Relaxed structures: P-3m1 SrMg2As2(0001) on Pnma CsPbBr3(010)

4 cells of SrMg2As2(0001) on 1 of CsPbBr3(010), with [1-100] along [001]; the film is strained by +4.1% and −4.3% in the plane and +0.4% along its normal. The learned potential PET-MAD placed the film on the substrate, for up to three pairs of terminations. DFT then relaxed up to 6 Å on each side of the interface, with the rest of the substrate held and the rest of the film rigid, and the same atoms of each slab alone.

The interface (24 As, 24 Br, 8 Cs, 24 Mg, 8 Pb and 12 Sr atoms), relaxed in r2SCAN+rVV10:
100
Lattice="7.9385 0 0 0 8.429 0 0 0 57.6" pbc="T T F"
Br 0.334 0.029 7.053
Br 3.622 4.257 7.058
Cs 7.91 3.66 7.34
Cs 4.011 7.874 7.341
Br 5.485 1.664 9.66
Br 6.424 5.88 9.662
Pb 3.96 4.213 9.981
Pb 0.011 8.424 9.977
Br 1.503 2.573 10.45
Br 2.468 6.785 10.45
Cs 3.791 0.582 13.012
Br 4.482 4.184 13.012
Cs 0.179 4.796 13.012
Br 7.426 8.398 13.012
Br 1.507 2.561 15.543
Br 2.463 6.776 15.543
Pb 0 0 15.951
Pb 3.969 4.215 15.951
Br 5.476 1.653 16.36
Br 6.432 5.868 16.36
Br 0.513 0.031 18.89
Cs 7.76 3.633 18.89
Br 3.457 4.245 18.89
Cs 4.148 7.847 18.89
Br 5.476 1.653 21.421
Br 6.432 5.868 21.421
Pb 0 0 21.83
Pb 3.969 4.215 21.83
Br 1.507 2.561 22.238
Br 2.463 6.776 22.238
Cs 3.882 0.498 24.611
Cs 0.095 4.859 24.65
Br 7.678 0.054 24.81
Br 4.346 4.186 24.807
Br 5.312 1.473 27.741
Br 1.388 3.208 27.652
Br 6.52 6.129 27.928
Br 2.522 7.009 27.863
Pb 0.183 0.475 28.019
Pb 4.195 4.246 28.024
Mg 1.612 3.404 30.311
Mg 5.583 1.291 30.352
Mg 2.062 7.377 30.422
Mg 6.029 5.74 30.46
As 0.41 1.125 30.9
As 4.375 3.568 30.918
As 0.543 5.481 31.39
As 4.499 7.638 31.398
Sr 3.118 1.31 33.102
Sr 7.093 3.392 33.106
Sr 3.137 5.5 33.169
Sr 7.107 7.626 33.166
As 5.771 1.308 35.058
As 1.802 3.391 35.061
As 5.779 5.498 35.072
As 1.81 7.634 35.071
Mg 0.432 1.298 35.876
Mg 4.401 3.405 35.876
Mg 0.432 5.513 35.876
Mg 4.401 7.62 35.876
Mg 5.787 1.298 37.77
Mg 1.818 3.405 37.77
Mg 5.787 5.512 37.77
Mg 1.818 7.619 37.77
As 0.452 1.298 38.583
As 4.421 3.405 38.583
As 0.452 5.513 38.583
As 4.421 7.62 38.583
Sr 3.11 1.298 40.535
Sr 7.079 3.405 40.535
Sr 3.11 5.513 40.535
Sr 7.079 7.62 40.535
As 5.768 1.299 42.486
As 1.799 3.406 42.486
As 5.768 5.514 42.486
As 1.799 7.621 42.486
Mg 0.432 1.298 43.296
Mg 4.401 3.405 43.296
Mg 0.432 5.513 43.296
Mg 4.401 7.62 43.296
Mg 5.787 1.298 45.19
Mg 1.818 3.405 45.19
Mg 5.787 5.512 45.19
Mg 1.818 7.619 45.19
As 0.452 1.298 46.003
As 4.421 3.405 46.003
As 0.452 5.513 46.003
As 4.421 7.62 46.003
Sr 3.095 1.299 47.932
Sr 7.064 3.406 47.932
Sr 3.095 5.513 47.932
Sr 7.064 7.621 47.932
As 5.774 1.299 49.948
As 1.805 3.406 49.948
As 5.774 5.513 49.948
As 1.805 7.62 49.948
Mg 0.43 1.299 50.547
Mg 4.4 3.406 50.547
Mg 0.43 5.513 50.547
Mg 4.4 7.62 50.547

The strained slab of P-3m1 SrMg2As2(0001) alone (24 As, 24 Mg and 12 Sr atoms), relaxed in r2SCAN+rVV10:
60
Lattice="7.9385 0 0 0 8.429 0 0 0 33.6" pbc="T T F"
Mg 5.788 1.3 6.79
Mg 1.817 3.407 6.788
Mg 5.789 5.514 6.789
Mg 1.819 7.62 6.788
As 0.445 1.297 7.384
As 4.413 3.405 7.383
As 0.446 5.512 7.385
As 4.415 7.618 7.384
Sr 3.132 1.297 9.399
Sr 7.102 3.404 9.403
Sr 3.131 5.511 9.401
Sr 7.101 7.618 9.4
As 5.775 1.297 11.327
As 1.806 3.404 11.327
As 5.775 5.512 11.328
As 1.806 7.62 11.327
Mg 0.432 1.298 12.141
Mg 4.401 3.405 12.141
Mg 0.432 5.513 12.141
Mg 4.401 7.62 12.141
Mg 5.787 1.298 14.035
Mg 1.818 3.405 14.035
Mg 5.787 5.512 14.035
Mg 1.818 7.619 14.035
As 0.452 1.298 14.848
As 4.421 3.405 14.848
As 0.452 5.513 14.848
As 4.421 7.62 14.848
Sr 3.11 1.298 16.8
Sr 7.079 3.405 16.8
Sr 3.11 5.513 16.8
Sr 7.079 7.62 16.8
As 5.768 1.299 18.751
As 1.799 3.406 18.751
As 5.768 5.514 18.751
As 1.799 7.621 18.751
Mg 0.432 1.298 19.561
Mg 4.401 3.405 19.561
Mg 0.432 5.513 19.561
Mg 4.401 7.62 19.561
Mg 5.787 1.298 21.456
Mg 1.818 3.405 21.456
Mg 5.787 5.512 21.456
Mg 1.818 7.619 21.456
As 0.452 1.298 22.268
As 4.421 3.405 22.268
As 0.452 5.513 22.268
As 4.421 7.62 22.268
Sr 3.095 1.299 24.197
Sr 7.064 3.406 24.197
Sr 3.095 5.513 24.197
Sr 7.064 7.621 24.197
As 5.774 1.299 26.213
As 1.805 3.406 26.213
As 5.774 5.513 26.213
As 1.805 7.62 26.213
Mg 0.43 1.299 26.812
Mg 4.4 3.406 26.812
Mg 0.43 5.513 26.812
Mg 4.4 7.62 26.812

The interface (24 As, 24 Br, 8 Cs, 24 Mg, 8 Pb and 12 Sr atoms), relaxed in r2SCAN+rVV10:
100
Lattice="7.9385 0 0 0 8.429 0 0 0 57.6" pbc="T T F"
Br 1.505 2.503 6.934
Br 2.477 6.724 6.934
Pb 3.928 4.142 7.156
Pb 0.044 8.354 7.156
Br 5.606 1.722 7.715
Br 6.309 5.936 7.721
Br 0.515 0.004 9.982
Cs 7.768 3.653 10.033
Br 3.457 4.221 9.986
Cs 4.153 7.87 10.031
Br 5.476 1.653 12.579
Br 6.432 5.868 12.579
Pb 0 0 12.987
Pb 3.969 4.215 12.987
Br 1.507 2.561 13.395
Br 2.463 6.776 13.395
Cs 3.791 0.582 15.926
Br 4.482 4.184 15.926
Cs 0.179 4.796 15.926
Br 7.426 8.398 15.926
Br 1.507 2.561 18.457
Br 2.463 6.776 18.457
Pb 0 0 18.865
Pb 3.969 4.215 18.865
Br 5.476 1.653 19.273
Br 6.432 5.868 19.273
Br 0.513 0.031 21.805
Cs 7.76 3.633 21.805
Br 3.457 4.245 21.805
Cs 4.148 7.847 21.805
Br 5.568 1.671 24.277
Br 6.405 5.866 24.393
Br 1.631 2.432 24.808
Pb 3.997 4.176 24.763
Pb 0.026 8.406 24.779
Br 2.383 6.63 25.102
Cs 3.901 0.449 27.387
Cs 7.933 4.227 27.391
Br 7.791 0.505 27.729
Br 4.218 3.987 27.745
Mg 0.078 1.054 30.424
Mg 4.081 3.321 30.442
Mg 4.046 7.408 30.827
Mg 0.071 5.38 30.868
As 2.708 1.156 31.107
As 6.684 3.21 31.167
As 2.656 5.333 31.319
As 6.626 7.458 31.336
Sr 5.375 1.174 33.238
Sr 1.407 3.183 33.234
Sr 5.351 5.302 33.297
Sr 1.386 7.496 33.288
As 0.064 1.133 35.214
As 4.032 3.228 35.213
As 0.069 5.336 35.196
As 4.036 7.457 35.197
Mg 2.657 1.128 36.02
Mg 6.627 3.235 36.02
Mg 2.657 5.342 36.02
Mg 6.627 7.449 36.02
Mg 0.074 1.127 37.914
Mg 4.044 3.234 37.914
Mg 0.074 5.342 37.914
Mg 4.044 7.449 37.914
As 2.677 1.127 38.726
As 6.646 3.235 38.726
As 2.677 5.342 38.726
As 6.646 7.449 38.726
Sr 5.335 1.127 40.678
Sr 1.366 3.235 40.678
Sr 5.335 5.342 40.678
Sr 1.366 7.449 40.678
As 0.055 1.129 42.629
As 4.024 3.236 42.629
As 0.055 5.343 42.629
As 4.024 7.45 42.629
Mg 2.657 1.128 43.44
Mg 6.627 3.235 43.44
Mg 2.657 5.342 43.44
Mg 6.627 7.449 43.44
Mg 0.074 1.127 45.334
Mg 4.044 3.234 45.334
Mg 0.074 5.342 45.334
Mg 4.044 7.449 45.334
As 2.677 1.127 46.147
As 6.646 3.235 46.147
As 2.677 5.342 46.147
As 6.646 7.449 46.147
Sr 5.32 1.128 48.075
Sr 1.351 3.236 48.075
Sr 5.32 5.343 48.075
Sr 1.351 7.45 48.075
As 0.061 1.128 50.091
As 4.031 3.235 50.091
As 0.061 5.343 50.091
As 4.031 7.45 50.091
Mg 2.656 1.128 50.69
Mg 6.625 3.235 50.69
Mg 2.656 5.343 50.69
Mg 6.625 7.45 50.69
